Relaxed structures from a DFT study of these cases:
- interstitial F in Ru2Al3 (I4/mmm)
- off-center F on Al's site in Ru2Al3 (I4/mmm)
- off-center F on Ru's site in Ru2Al3 (I4/mmm)

They can include metastable forms and reference structures, such as a clean host or a free molecule. Learned potentials proposed many of the starting structures, and made any amorphous part.

A periodic cell (Al147FRu98), relaxed in r2SCAN:
246
Lattice="0 0 -14.2891 -10.7692 -10.7692 7.1445 -10.7692 10.7692 7.1445" pbc="T T T"
Ru -1.55 -1.55 -12.736
Ru -1.549 1.549 -12.748
Al -3.092 -3.091 -11.503
Al -3.094 0.003 -11.506
Al 0 0 -11.465
Al -3.09 3.09 -11.507
Al -4.625 -4.625 -9.919
Al -4.628 -1.538 -9.921
Al -1.548 -1.543 -9.943
Al -4.628 1.54 -9.922
Al -1.542 1.543 -9.943
Al -4.626 4.626 -9.922
Ru -6.158 -3.079 -8.658
Ru -3.089 -3.087 -8.675
Ru -6.16 0 -8.653
Ru -3.093 0.002 -8.665
Ru -6.158 3.079 -8.659
Ru -6.15 -6.151 -8.649
Ru -6.15 6.149 -8.648
Al -4.619 -4.62 -7.151
Al -1.597 -1.594 -7.197
Al -4.615 -1.541 -7.152
Al -4.615 1.543 -7.153
Al -4.62 4.62 -7.152
Al -10.769 -7.679 -7.122
Al -7.674 -7.675 -7.123
Al -7.695 -4.612 -7.144
Al -7.692 -1.539 -7.145
Al -7.692 1.538 -7.144
Al -10.769 4.61 -7.14
Al -7.693 4.608 -7.14
Al -10.769 7.669 -7.108
Al -7.673 7.672 -7.117
Al -10.769 10.764 -6.974
Ru -3.097 3.098 -5.652
Ru -9.22 -9.22 -5.604
Ru -12.311 -6.145 -5.629
Ru -9.228 -6.145 -5.629
Ru -6.148 -6.148 -5.631
Ru -12.309 -3.072 -5.634
Ru -9.229 -3.072 -5.634
Ru -6.149 -3.074 -5.633
Ru -12.312 -0.001 -5.633
Ru -9.227 -0.001 -5.633
Ru -6.138 -0.001 -5.632
Ru -3.04 -0.001 -5.634
Ru -12.309 3.071 -5.631
Ru -9.23 3.071 -5.631
Ru -6.15 3.073 -5.633
Ru -12.312 6.143 -5.624
Ru -9.227 6.143 -5.624
Ru -6.149 6.148 -5.63
Ru -9.219 9.219 -5.591
Al -10.769 -7.676 -4.363
Al -7.679 -7.679 -4.362
Al -13.851 -4.606 -4.375
Al -10.769 -4.606 -4.376
Al -7.688 -4.606 -4.375
Al -4.616 -4.618 -4.373
Al -13.851 -1.537 -4.375
Al -10.769 -1.536 -4.375
Al -7.687 -1.537 -4.375
Al -4.603 -1.54 -4.372
Al -13.852 1.535 -4.374
Al -10.769 1.534 -4.374
Al -7.687 1.535 -4.374
Al -4.604 1.536 -4.372
Al -13.851 4.605 -4.371
Al -10.769 4.605 -4.372
Al -7.688 4.605 -4.371
Al -4.619 4.62 -4.374
Al -10.769 7.675 -4.355
Al -7.677 7.678 -4.359
Al -9.227 -9.226 -2.799
Al -12.31 -6.138 -2.78
Al -9.229 -6.138 -2.78
Al -6.143 -6.143 -2.778
Al -15.39 -3.073 -2.769
Al -12.309 -3.072 -2.771
Al -9.23 -3.072 -2.771
Al -6.148 -3.073 -2.769
Al -15.392 -0.002 -2.771
Al -12.309 -0.001 -2.771
Al -9.229 -0.001 -2.771
Al -6.146 -0.002 -2.771
Al -3.042 -0.006 -2.759
Al -15.39 3.071 -2.77
Al -12.309 3.071 -2.77
Al -9.23 3.071 -2.77
Al -6.148 3.071 -2.77
Al -3.095 3.094 -2.758
Al -12.309 6.141 -2.777
Al -9.229 6.141 -2.777
Al -6.144 6.145 -2.774
Ru -10.769 10.767 -1.574
Ru -13.858 -7.678 -1.535
Ru -10.769 -7.673 -1.526
Ru -7.68 -7.678 -1.535
Ru -13.849 -4.61 -1.515
Ru -10.769 -4.608 -1.511
Ru -7.69 -4.61 -1.515
Ru -4.619 -4.62 -1.503
Ru -16.927 -1.538 -1.51
Ru -13.848 -1.537 -1.513
Ru -10.769 -1.537 -1.513
Ru -7.69 -1.537 -1.513
Ru -4.611 -1.538 -1.51
Ru -16.929 1.535 -1.514
Ru -13.849 1.535 -1.513
Ru -10.769 1.535 -1.512
Ru -7.689 1.535 -1.513
Ru -4.609 1.535 -1.514
Ru -1.57 1.568 -1.452
Ru -13.849 4.61 -1.514
Ru -10.769 4.608 -1.509
Ru -7.689 4.61 -1.514
Ru -4.619 4.619 -1.504
Ru -10.769 7.679 -1.525
Ru -7.68 7.682 -1.531
Al -12.373 -9.158 -0.064
Al -9.165 -9.158 -0.064
Al -12.311 -6.151 -0.008
Al -9.227 -6.151 -0.008
Al -6.149 -6.149 -0.008
Al -15.381 -3.075 0.001
Al -12.307 -3.076 -0.001
Al -9.231 -3.076 -0.001
Al -6.157 -3.075 0.001
Al -3.096 -3.097 0.028
Al -18.446 0.001 0.027
Al -15.383 0 0
Al -12.306 -0.001 -0.001
Al -9.232 -0.001 -0.001
Al -6.155 0 0
Al -3.093 0.001 0.027
Al -15.382 3.074 0
Al -12.308 3.075 -0.001
Al -9.23 3.075 -0.001
Al -6.157 3.074 0
Al -3.095 3.094 0.022
Al -12.314 6.149 -0.014
Al -9.224 6.149 -0.014
Al -6.15 6.149 -0.006
Ru -10.769 -10.711 1.078
Ru -10.769 -7.712 1.515
Ru -7.672 -7.671 1.493
Ru -13.844 -4.617 1.511
Ru -10.769 -4.626 1.512
Ru -7.694 -4.617 1.511
Ru -4.621 -4.621 1.514
Ru -16.915 -1.541 1.517
Ru -13.842 -1.539 1.511
Ru -10.769 -1.541 1.511
Ru -7.696 -1.539 1.511
Ru -4.624 -1.541 1.517
Ru -16.914 1.542 1.516
Ru -13.842 1.539 1.511
Ru -10.769 1.541 1.511
Ru -7.697 1.539 1.511
Ru -4.625 1.542 1.516
Ru -13.843 4.617 1.512
Ru -10.769 4.626 1.512
Ru -7.695 4.617 1.512
Ru -4.621 4.621 1.513
Ru -13.863 7.672 1.492
Ru -10.769 7.713 1.484
Ru -7.676 7.672 1.492
Al -12.361 -9.173 2.724
Al -9.178 -9.173 2.724
Al -12.36 9.163 2.739
Al -9.179 9.163 2.739
Al -12.308 -6.159 2.773
Al -9.23 -6.159 2.773
Al -6.15 -6.149 2.771
Al -15.376 -3.08 2.772
Al -12.306 -3.08 2.769
Al -9.233 -3.08 2.769
Al -6.162 -3.08 2.772
Al -18.444 0.003 2.784
Al -15.375 0 2.77
Al -12.305 -0.001 2.77
Al -9.234 -0.001 2.77
Al -6.163 0 2.77
Al -15.376 3.08 2.771
Al -12.305 3.08 2.77
Al -9.233 3.08 2.77
Al -6.163 3.08 2.771
Al -12.306 6.163 2.769
Al -9.232 6.163 2.769
Al -6.153 6.152 2.771
F -10.769 10.431 3.155
Al -19.991 -1.543 4.346
Al -10.769 -7.727 4.378
Al -7.674 -7.675 4.386
Al -13.842 -4.619 4.376
Al -10.769 -4.62 4.373
Al -7.696 -4.619 4.376
Al -16.91 -1.538 4.368
Al -13.842 -1.539 4.375
Al -10.769 -1.54 4.373
Al -7.697 -1.539 4.375
Al -16.91 1.54 4.367
Al -13.841 1.538 4.375
Al -10.769 1.538 4.374
Al -7.697 1.538 4.375
Al -13.841 4.618 4.376
Al -10.769 4.62 4.376
Al -7.697 4.618 4.376
Al -13.858 7.675 4.397
Al -10.769 7.696 4.412
Al -7.681 7.675 4.397
Al -10.769 -10.75 4.829
Ru -12.305 -6.16 5.63
Ru -9.233 -6.16 5.63
Ru -15.38 -3.079 5.631
Ru -12.306 -3.08 5.632
Ru -9.233 -3.08 5.632
Ru -18.445 0.002 5.624
Ru -15.378 0 5.636
Ru -12.306 -0.001 5.633
Ru -9.232 -0.001 5.633
Ru -15.38 3.079 5.63
Ru -12.306 3.076 5.633
Ru -9.233 3.076 5.633
Ru -12.309 6.149 5.643
Ru -9.229 6.149 5.643
Ru -9.199 -9.201 5.692
Ru -12.339 9.191 5.72
Ru -9.2 9.191 5.72
Al -13.844 -4.612 7.145
Al -10.769 -4.614 7.144
Al -19.942 -1.594 7.093
Al -16.924 -1.541 7.137
Al -13.846 -1.539 7.144
Al -10.769 -1.537 7.144
Al -16.923 1.543 7.136
Al -13.846 1.538 7.145
Al -10.769 1.535 7.145
Al -13.845 4.608 7.149
Ru -15.389 -3.074 8.656
Ru -18.499 -0.001 8.656
Ru -15.401 -0.001 8.657
Ru -15.388 3.073 8.657
Al -16.935 -1.54 9.917
Al -16.935 1.536 9.917
Al -18.496 -0.006 11.531

A periodic cell (Al146FRu98), relaxed in r2SCAN:
245
Lattice="0 0 -14.2891 -10.7692 -10.7692 7.1445 -10.7692 10.7692 7.1445" pbc="T T T"
Ru -1.557 -1.533 -12.782
Ru -1.586 1.521 -12.698
Al -3.068 -3.063 -11.53
Al -3.102 -0.021 -11.502
Al -3.089 3.078 -11.499
Al -4.609 -4.609 -9.921
Al -4.627 -1.549 -9.91
Al -4.63 1.538 -9.91
Al -1.548 1.526 -9.934
Al -4.623 4.617 -9.911
Ru -6.15 -6.151 -8.664
Ru -6.156 -3.08 -8.653
Ru -3.079 -3.078 -8.651
Ru -6.16 -0.003 -8.653
Ru -3.083 -0.003 -8.661
Ru -6.159 3.078 -8.652
Ru -3.081 3.073 -8.659
Ru -6.156 6.157 -8.658
Al -7.69 -4.621 -7.145
Al -7.698 -1.54 -7.145
Al -4.618 -1.539 -7.145
Al -1.538 -1.535 -7.145
Al -7.698 1.536 -7.145
Al -4.619 1.536 -7.145
Al -1.537 1.534 -7.145
Al -7.697 4.62 -7.145
Al -4.62 4.615 -7.145
Ru -12.318 -6.153 -5.623
Ru -9.221 -6.153 -5.623
Ru -6.15 -6.151 -5.625
Ru -12.308 -3.081 -5.63
Ru -9.23 -3.081 -5.63
Ru -6.156 -3.08 -5.637
Ru -3.079 -3.078 -5.638
Ru -12.306 -0.002 -5.632
Ru -9.232 -0.002 -5.632
Ru -6.16 -0.003 -5.636
Ru -3.083 -0.003 -5.628
Ru -12.306 3.076 -5.634
Ru -9.233 3.076 -5.634
Ru -6.159 3.078 -5.637
Ru -3.081 3.073 -5.63
Ru -12.306 6.153 -5.634
Ru -9.232 6.153 -5.634
Ru -6.156 6.157 -5.631
Al -13.855 -4.609 -4.367
Al -10.769 -4.616 -4.365
Al -7.684 -4.609 -4.367
Al -4.609 -4.609 -4.368
Al -13.844 -1.54 -4.374
Al -10.769 -1.54 -4.372
Al -7.694 -1.54 -4.374
Al -4.627 -1.549 -4.379
Al -13.844 1.539 -4.376
Al -10.769 1.539 -4.374
Al -7.695 1.539 -4.376
Al -4.63 1.538 -4.38
Al -1.548 1.526 -4.355
Al -13.842 4.617 -4.375
Al -10.769 4.617 -4.374
Al -7.696 4.617 -4.375
Al -4.623 4.617 -4.378
Al -10.769 7.701 -4.387
Al -10.769 10.703 -4.385
Al -10.769 -7.656 -4.338
Al -12.318 -6.146 -2.762
Al -9.221 -6.146 -2.762
Al -15.379 -3.079 -2.769
Al -12.307 -3.078 -2.767
Al -9.231 -3.078 -2.767
Al -6.159 -3.079 -2.769
Al -3.068 -3.063 -2.759
Al -15.378 -0.002 -2.774
Al -12.307 0.001 -2.771
Al -9.232 0.001 -2.771
Al -6.161 -0.002 -2.774
Al -3.102 -0.021 -2.787
Al -15.379 3.079 -2.774
Al -12.307 3.078 -2.771
Al -9.231 3.078 -2.771
Al -6.159 3.079 -2.774
Al -3.089 3.078 -2.79
Al -12.307 6.16 -2.775
Al -9.232 6.16 -2.775
Al -6.161 6.161 -2.777
Al -12.314 9.221 -2.766
Al -9.224 9.221 -2.766
Ru -1.586 1.521 -1.592
Ru -10.769 -7.701 -1.53
Ru -13.848 -4.616 -1.507
Ru -10.769 -4.617 -1.509
Ru -7.69 -4.616 -1.507
Ru -4.613 -4.613 -1.513
Ru -16.902 -1.543 -1.513
Ru -13.842 -1.538 -1.511
Ru -10.769 -1.538 -1.511
Ru -7.696 -1.538 -1.511
Ru -4.636 -1.543 -1.513
Ru -1.557 -1.533 -1.507
Ru -16.916 1.538 -1.522
Ru -13.848 1.54 -1.511
Ru -10.769 1.54 -1.51
Ru -7.691 1.54 -1.511
Ru -4.622 1.538 -1.522
Ru -13.846 4.618 -1.514
Ru -10.769 4.618 -1.513
Ru -7.692 4.618 -1.514
Ru -4.619 4.618 -1.52
Ru -10.769 7.692 -1.507
Ru -7.691 7.691 -1.507
Ru -10.769 10.767 -1.523
Al -12.305 -6.164 0
Al -9.234 -6.164 0
Al -18.449 -3.082 0
Al -15.38 -3.079 0
Al -12.306 -3.077 0
Al -9.232 -3.077 0
Al -6.158 -3.079 0
Al -3.089 -3.082 0
Al -18.431 -0.032 0
Al -15.382 0.005 0
Al -12.307 0.002 0
Al -9.231 0.002 0
Al -6.156 0.005 0
Al -3.108 -0.032 0
Al -18.431 3.101 0
Al -15.384 3.075 0
Al -12.308 3.08 0
Al -9.23 3.08 0
Al -6.155 3.075 0
Al -3.107 3.101 0
Al -15.384 6.149 0
Al -6.154 6.149 0
Al -12.307 6.153 0
Al -9.231 6.153 0
Ru -10.769 -7.701 1.53
Ru -13.848 -4.616 1.507
Ru -10.769 -4.617 1.509
Ru -7.69 -4.616 1.507
Ru -4.613 -4.613 1.513
Ru -19.981 -1.533 1.507
Ru -16.902 -1.543 1.513
Ru -13.842 -1.538 1.511
Ru -10.769 -1.538 1.511
Ru -7.696 -1.538 1.511
Ru -4.636 -1.543 1.513
Ru -16.916 1.538 1.522
Ru -13.848 1.54 1.511
Ru -10.769 1.54 1.51
Ru -7.691 1.54 1.511
Ru -4.622 1.538 1.522
Ru -13.846 4.618 1.514
Ru -10.769 4.618 1.513
Ru -7.692 4.618 1.514
Ru -4.619 4.618 1.52
Ru -10.769 7.692 1.507
Ru -7.691 7.691 1.507
Ru -10.769 10.767 1.523
Ru -19.952 1.521 1.592
Al -12.318 -6.146 2.762
Al -9.221 -6.146 2.762
Al -18.471 -3.063 2.759
Al -15.379 -3.079 2.769
Al -12.307 -3.078 2.767
Al -9.231 -3.078 2.767
Al -6.159 -3.079 2.769
Al -18.437 -0.021 2.787
Al -15.378 -0.002 2.774
Al -12.307 0.001 2.771
Al -9.232 0.001 2.771
Al -6.161 -0.002 2.774
Al -18.45 3.078 2.79
Al -15.379 3.079 2.774
Al -12.307 3.078 2.771
Al -9.231 3.078 2.771
Al -6.159 3.079 2.774
Al -12.307 6.16 2.775
Al -9.232 6.16 2.775
Al -6.161 6.161 2.777
Al -12.314 9.221 2.766
Al -9.224 9.221 2.766
Al -10.769 -7.656 4.338
Al -13.855 -4.609 4.367
Al -10.769 -4.616 4.365
Al -7.684 -4.609 4.367
Al -16.911 -1.549 4.379
Al -13.844 -1.54 4.374
Al -10.769 -1.54 4.372
Al -7.694 -1.54 4.374
Al -19.99 1.526 4.355
Al -16.909 1.538 4.38
Al -13.844 1.539 4.376
Al -10.769 1.539 4.374
Al -7.695 1.539 4.376
Al -16.916 4.617 4.378
Al -13.842 4.617 4.375
Al -10.769 4.617 4.374
Al -7.696 4.617 4.375
Al -10.769 7.701 4.387
Al -10.769 10.703 4.385
Ru -12.318 -6.153 5.623
Ru -9.221 -6.153 5.623
Ru -15.382 -3.08 5.637
Ru -12.308 -3.081 5.63
Ru -9.23 -3.081 5.63
Ru -18.455 -0.003 5.628
Ru -15.379 -0.003 5.636
Ru -12.306 -0.002 5.632
Ru -9.232 -0.002 5.632
Ru -18.458 3.073 5.63
Ru -15.379 3.078 5.637
Ru -12.306 3.076 5.634
Ru -9.233 3.076 5.634
Ru -12.306 6.153 5.634
Ru -9.232 6.153 5.634
F -10.769 -9.329 7.145
Al -10.769 -7.435 7.145
Al -13.848 -4.621 7.145
Al -10.769 -4.593 7.145
Al -20 -1.535 7.145
Al -16.921 -1.539 7.145
Al -13.84 -1.54 7.145
Al -10.769 -1.538 7.145
Al -20.001 1.534 7.145
Al -16.919 1.536 7.145
Al -13.841 1.536 7.145
Al -10.769 1.535 7.145
Al -16.919 4.615 7.145
Al -13.841 4.62 7.145
Al -10.769 4.621 7.145
Al -10.769 7.726 7.145
Ru -15.382 -3.08 8.653
Ru -18.455 -0.003 8.661
Ru -15.379 -0.003 8.653
Ru -18.458 3.073 8.659
Ru -15.379 3.078 8.652
Al -16.911 -1.549 9.91
Al -19.99 1.526 9.934
Al -16.909 1.538 9.91
Al -16.916 4.617 9.911
Al -18.471 -3.063 11.53
Al -18.437 -0.021 11.502
Al -18.45 3.078 11.499
Ru -19.952 1.521 12.698
Ru -19.981 -1.533 12.782

A periodic cell (Al146FRu98), relaxed in r2SCAN:
245
Lattice="0 0 -14.2891 -10.7692 -10.7692 7.1445 -10.7692 10.7692 7.1445" pbc="T T T"
Ru -1.542 -1.534 -12.769
Ru -1.542 1.542 -12.776
Al -3.081 -3.077 -11.519
Al -3.08 0.002 -11.519
Al -3.08 3.077 -11.517
Al -4.617 -4.616 -9.915
Al -4.618 -1.539 -9.914
Al -4.618 1.541 -9.913
Al -1.538 1.541 -9.915
Al -4.613 4.611 -9.914
Ru -6.151 -6.153 -8.654
Ru -6.152 -3.077 -8.651
Ru -3.083 -3.078 -8.654
Ru -6.152 0 -8.653
Ru -3.078 -0.001 -8.662
Ru -6.154 3.077 -8.651
Ru -3.077 3.075 -8.653
Al -1.557 -1.521 -7.157
Al -7.716 4.64 -7.16
Al -10.769 -10.748 -7.131
Al -10.769 -7.686 -7.141
Al -7.688 -7.686 -7.141
Al -7.691 -4.615 -7.143
Al -7.69 -1.538 -7.144
Al -4.604 -1.539 -7.138
Al -7.691 1.536 -7.145
Al -4.608 1.53 -7.14
Al -1.541 1.529 -7.142
Al -4.613 4.614 -7.144
Ru -9.227 -9.227 -5.632
Ru -12.308 -6.153 -5.63
Ru -9.23 -6.153 -5.63
Ru -6.152 -6.153 -5.633
Ru -12.311 -3.076 -5.632
Ru -9.228 -3.076 -5.632
Ru -6.143 -3.077 -5.63
Ru -12.309 0 -5.632
Ru -9.23 0 -5.632
Ru -6.15 -0.002 -5.632
Ru -3.069 -0.007 -5.619
Ru -12.31 3.076 -5.639
Ru -9.228 3.076 -5.639
Ru -6.153 3.076 -5.637
Ru -3.076 3.076 -5.633
Ru -12.311 6.151 -5.626
Ru -9.228 6.151 -5.626
Ru -6.152 6.151 -5.636
Al -10.769 -10.766 -4.371
Al -10.769 -7.693 -4.373
Al -13.849 -4.615 -4.373
Al -10.769 -4.615 -4.373
Al -7.689 -4.615 -4.373
Al -13.849 -1.538 -4.373
Al -10.769 -1.538 -4.374
Al -7.689 -1.538 -4.373
Al -4.613 -1.535 -4.366
Al -13.849 1.538 -4.376
Al -10.769 1.541 -4.378
Al -7.689 1.538 -4.376
Al -4.612 1.536 -4.371
Al -1.544 1.541 -4.372
Al -13.849 4.612 -4.376
Al -10.769 4.61 -4.376
Al -7.689 4.612 -4.376
Al -4.616 4.614 -4.375
Al -10.769 7.694 -4.377
Al -9.231 -9.229 -2.77
Al -12.307 -6.157 -2.77
Al -9.231 -6.157 -2.77
Al -6.156 -6.158 -2.77
Al -15.385 -3.077 -2.773
Al -12.308 -3.076 -2.771
Al -9.231 -3.076 -2.771
Al -6.153 -3.077 -2.773
Al -3.082 -3.078 -2.751
Al -15.383 0.004 -2.771
Al -12.308 0.003 -2.771
Al -9.23 0.003 -2.771
Al -6.155 0.004 -2.771
Al -3.063 -0.008 -2.76
Al -15.388 3.073 -2.771
Al -12.309 3.072 -2.773
Al -9.23 3.072 -2.773
Al -6.15 3.073 -2.771
Al -3.082 3.082 -2.77
Al -12.302 6.159 -2.784
Al -9.237 6.159 -2.784
Al -6.152 6.154 -2.771
Al -12.302 9.224 -2.783
Al -9.236 9.224 -2.783
Ru -10.769 -10.765 -1.512
Ru -10.769 -7.693 -1.506
Ru -7.692 -7.694 -1.508
Ru -16.912 -4.618 -1.512
Ru -13.845 -4.615 -1.513
Ru -10.769 -4.615 -1.513
Ru -7.694 -4.615 -1.513
Ru -4.626 -4.618 -1.512
Ru -16.915 -1.537 -1.513
Ru -13.846 -1.538 -1.513
Ru -10.769 -1.537 -1.514
Ru -7.692 -1.538 -1.513
Ru -4.624 -1.537 -1.513
Ru -16.925 1.537 -1.509
Ru -13.847 1.539 -1.51
Ru -10.769 1.539 -1.509
Ru -7.692 1.539 -1.51
Ru -4.613 1.537 -1.509
Ru -13.846 4.613 -1.519
Ru -10.769 4.606 -1.516
Ru -7.692 4.613 -1.519
Ru -4.618 4.616 -1.509
Ru -10.769 7.689 -1.528
Al -12.308 -6.154 0.001
Al -9.23 -6.154 0.001
Al -6.157 -6.155 0
Al -18.452 -3.078 0.004
Al -15.382 -3.077 -0.001
Al -12.307 -3.077 0
Al -9.231 -3.077 0
Al -6.156 -3.077 -0.001
Al -3.087 -3.078 0.004
Al -18.485 -0.022 -0.013
Al -15.383 0.002 0
Al -12.308 0.001 0
Al -9.23 0.001 0
Al -6.156 0.002 0
Al -3.054 -0.022 -0.013
Al -15.381 3.079 0
Al -12.308 3.083 0.003
Al -9.231 3.083 0.003
Al -6.157 3.079 0
Al -3.081 3.083 0.003
Al -12.323 6.133 -0.018
Al -9.215 6.133 -0.018
Al -15.374 6.154 0.004
Al -6.165 6.154 0.004
Ru -10.769 7.677 1.316
Ru -10.769 -7.699 1.514
Ru -7.693 -7.693 1.512
Ru -13.846 -4.616 1.513
Ru -10.769 -4.617 1.513
Ru -7.692 -4.616 1.513
Ru -4.617 -4.618 1.508
Ru -19.996 -1.534 1.52
Ru -16.922 -1.536 1.508
Ru -13.847 -1.538 1.513
Ru -10.769 -1.537 1.512
Ru -7.692 -1.538 1.513
Ru -4.616 -1.536 1.508
Ru -16.924 1.538 1.509
Ru -13.846 1.539 1.511
Ru -10.769 1.545 1.514
Ru -7.693 1.539 1.511
Ru -4.615 1.538 1.509
Ru -13.846 4.614 1.515
Ru -10.769 4.634 1.533
Ru -7.692 4.614 1.515
Ru -4.617 4.616 1.512
Ru -13.812 7.693 1.539
Ru -7.727 7.693 1.539
Ru -10.769 10.746 1.525
Al -12.308 -6.155 2.772
Al -9.23 -6.155 2.772
Al -18.458 -3.077 2.77
Al -15.387 -3.077 2.769
Al -12.308 -3.076 2.771
Al -9.23 -3.076 2.771
Al -6.151 -3.077 2.769
Al -18.459 0.002 2.77
Al -15.385 0.002 2.77
Al -12.309 0.001 2.771
Al -9.23 0.001 2.771
Al -6.153 0.002 2.77
Al -18.458 3.077 2.772
Al -15.385 3.076 2.771
Al -12.311 3.076 2.778
Al -9.227 3.076 2.778
Al -6.154 3.076 2.771
Al -15.383 6.148 2.775
Al -6.155 6.148 2.775
Al -12.302 6.151 2.802
Al -9.236 6.151 2.802
Al -12.268 9.205 2.818
Al -9.27 9.205 2.818
F -10.769 8.028 3.502
Al -10.769 -10.721 4.411
Al -10.769 -7.691 4.374
Al -7.687 -7.687 4.375
Al -13.85 -4.614 4.374
Al -10.769 -4.614 4.375
Al -7.688 -4.614 4.374
Al -16.92 -1.539 4.375
Al -13.85 -1.539 4.374
Al -10.769 -1.539 4.374
Al -7.688 -1.539 4.374
Al -16.92 1.541 4.376
Al -13.85 1.536 4.375
Al -10.769 1.537 4.371
Al -7.688 1.536 4.375
Al -13.845 4.618 4.385
Al -10.769 4.624 4.389
Al -7.694 4.618 4.385
Ru -12.314 -9.211 5.642
Ru -9.224 -9.211 5.642
Ru -12.308 -6.15 5.633
Ru -9.23 -6.15 5.633
Ru -18.456 -3.078 5.635
Ru -15.386 -3.077 5.638
Ru -12.309 -3.076 5.632
Ru -9.229 -3.076 5.632
Ru -18.461 -0.001 5.628
Ru -15.387 0 5.636
Ru -12.308 -0.001 5.632
Ru -9.23 -0.001 5.632
Ru -15.384 3.077 5.638
Ru -12.307 3.069 5.629
Ru -9.231 3.069 5.629
Ru -12.3 6.167 5.631
Ru -9.238 6.167 5.631
Ru -12.29 9.225 5.65
Ru -9.248 9.225 5.65
Al -13.847 -4.615 7.146
Al -10.769 -4.614 7.145
Al -19.982 -1.521 7.132
Al -13.848 -1.538 7.145
Al -10.769 -1.539 7.144
Al -19.998 1.529 7.147
Al -16.931 1.53 7.149
Al -13.847 1.536 7.144
Al -10.769 1.536 7.143
Al -13.822 4.64 7.129
Al -10.769 4.612 7.145
Al -10.769 7.679 7.106
Al -16.935 -1.539 7.151
Ru -15.395 -3.077 8.659
Ru -18.469 -0.007 8.67
Ru -15.388 -0.002 8.657
Ru -15.385 3.076 8.652
Al -16.926 -1.535 9.924
Al -19.994 1.541 9.918
Al -16.926 1.536 9.918
Al -16.922 4.614 9.914
Al -18.457 -3.078 11.538
Al -18.475 -0.008 11.529
